Relaxed crystal structures

HfMnFeIn (F-43m), relaxed in r2SCAN:
{"group": "F-43m", "cell": {"a": 6.439}, "sites": [["In", "4a", 0, 0, 0], ["Hf", "4b", 0.5, 0.5, 0.5], ["Fe", "4c", 0.25, 0.25, 0.25], ["Mn", "4d", 0.75, 0.75, 0.75]]}
